Relaxed crystal structures

Li5Fe3N4 (Cmmm), relaxed in r2SCAN:
{"group": "Cmmm", "cell": {"a": 6.87, "b": 7.045, "c": 4.909}, "sites": [["Li", "2a", 0, 0, 0], ["Li", "8m", 0.25, 0.25, 0.2475], ["Fe", "2d", 0, 0, 0.5], ["Fe", "4l", 0, 0.5, 0.2473], ["N", "4h", 0.2662, 0, 0.5], ["N", "4i", 0, 0.2866, 0]]}

Li5Fe3N4 (I-42m), relaxed in r2SCAN:
{"group": "I-42m", "cell": {"a": 4.82, "c": 9.705}, "sites": [["Fe", "2a", 0, 0, 0], ["Fe", "4c", 0, 0.5, 0], ["Li", "2b", 0, 0, 0.5], ["Li", "4d", 0, 0.5, 0.25], ["Li", "4e", 0, 0, 0.2579], ["N", "8i", 0.2442, 0.2442, 0.1144]]}

Li3Fe5S8 (P-4), relaxed in r2SCAN:
{"group": "P-4", "cell": {"a": 5.486, "c": 10.328}, "sites": [["Fe", "1a", 0, 0, 0], ["Fe", "1c", 0.5, 0.5, 0], ["Fe", "1b", 0, 0, 0.5], ["Fe", "2g", 0, 0.5, 0.7517], ["Li", "1d", 0.5, 0.5, 0.5], ["Li", "2g", 0, 0.5, 0.25], ["S", "4h", 0.2663, 0.2372, 0.1201], ["S", "4h", 0.7483, 0.221, 0.3746]]}

Li2Fe5S8 (C2), relaxed in r2SCAN:
{"group": "C2", "cell": {"a": 7.695, "b": 10.266, "c": 7.7, "beta": 89.83}, "sites": [["Fe", "2a", 0, 0, 0], ["Fe", "2a", 0, 0.4911, 0], ["Fe", "2b", 0, 0.0083, 0.5], ["Fe", "4c", 0.243, 0.2505, 0.2485], ["Li", "4c", 0.247, 0.2494, 0.7392], ["S", "4c", 0.2545, 0.1211, 0.0091], ["S", "4c", 0.9848, 0.8782, 0.2538], ["S", "4c", 0.7595, 0.1215, 0.5235], ["S", "4c", 0.4853, 0.8785, 0.7591]]}

Li2Fe5O8 (C2/m), relaxed in r2SCAN:
{"group": "C2/m", "cell": {"a": 10.693, "b": 5.862, "c": 5.843, "beta": 125.56}, "sites": [["Fe", "2c", 0, 0, 0.5], ["Fe", "4e", 0.25, 0.25, 0], ["Fe", "4i", 0.3969, 0, 0.653], ["Li", "4i", 0.9008, 0, 0.7831], ["O", "4i", 0.2461, 0, 0.7335], ["O", "4i", 0.2778, 0, 0.2581], ["O", "8j", 0.0164, 0.2346, 0.7687]]}

Li2Fe5S8 (I-4m2), relaxed in r2SCAN:
{"group": "I-4m2", "cell": {"a": 7.381, "c": 11.044}, "sites": [["Li", "4e", 0, 0, 0.2683], ["Fe", "2a", 0, 0, 0], ["Fe", "2c", 0, 0.5, 0.25], ["Fe", "2d", 0, 0.5, 0.75], ["Fe", "4f", 0, 0.5, 0.004], ["S", "8i", 0.2508, 0, 0.12], ["S", "8i", 0.2677, 0, 0.6222]]}

Li2Fe5S8 (C2/m), relaxed in r2SCAN:
{"group": "C2/m", "cell": {"a": 13.02, "b": 7.029, "c": 7.027, "beta": 126.84}, "sites": [["Fe", "2c", 0, 0, 0.5], ["Fe", "4e", 0.25, 0.25, 0], ["Fe", "4i", 0.3919, 0, 0.6468], ["Li", "4i", 0.8924, 0, 0.7366], ["S", "4i", 0.2458, 0, 0.7361], ["S", "4i", 0.2757, 0, 0.2518], ["S", "8j", 0.0182, 0.2442, 0.764]]}

Li3Fe5S8 (P1), relaxed in r2SCAN:
{"group": "P1", "cell": {"a": 6.524, "b": 7.734, "c": 6.216, "alpha": 89.92, "beta": 90.02, "gamma": 90.35}, "sites": [["Fe", "1a", 0.083, 0.63, 0.003], ["Fe", "1a", 0.0947, 0.1352, 0.0245], ["Fe", "1a", 0.9243, 0.8793, 0.5148], ["Fe", "1a", 0.5795, 0.3833, 0.0158], ["Fe", "1a", 0.4206, 0.6324, 0.5074], ["Li", "1a", 0.5946, 0.8827, 0.0126], ["Li", "1a", 0.4139, 0.1292, 0.5131], ["Li", "1a", 0.9139, 0.3842, 0.5126], ["S", "1a", 0.0645, 0.1195, 0.3847], ["S", "1a", 0.0927, 0.6465, 0.3779], ["S", "1a", 0.566, 0.3959, 0.3758], ["S", "1a", 0.597, 0.8672, 0.408], ["S", "1a", 0.9498, 0.8852, 0.8769], ["S", "1a", 0.9115, 0.3792, 0.91], ["S", "1a", 0.4174, 0.6186, 0.8783], ["S", "1a", 0.4205, 0.1445, 0.9034]]}

Li3Fe5S8 (Pm), relaxed in r2SCAN:
{"group": "Pm", "cell": {"a": 13.327, "b": 3.811, "c": 6.312, "beta": 89.63}, "sites": [["Li", "1a", 0, 0, 0.88], ["Fe", "1b", 0.0692, 0.5, 0.3776], ["Fe", "1b", 0.2432, 0.5, 0.129], ["Li", "1a", 0.3242, 0, 0.6232], ["Li", "1a", 0.4959, 0, 0.1255], ["Fe", "1b", 0.5814, 0.5, 0.6281], ["Fe", "1b", 0.7434, 0.5, 0.1043], ["Fe", "1a", 0.8257, 0, 0.3761], ["S", "1a", -0.0132, 0, 0.4915], ["S", "1b", 0.0835, 0.5, 0.0249], ["S", "1b", 0.2279, 0.5, 0.4837], ["S", "1a", 0.3228, 0, 0.011], ["S", "1a", 0.5023, 0, 0.5128], ["S", "1b", 0.5875, 0.5, 0.9803], ["S", "1b", 0.7388, 0.5, 0.4813], ["S", "1a", 0.8289, 0, 0.0077]]}
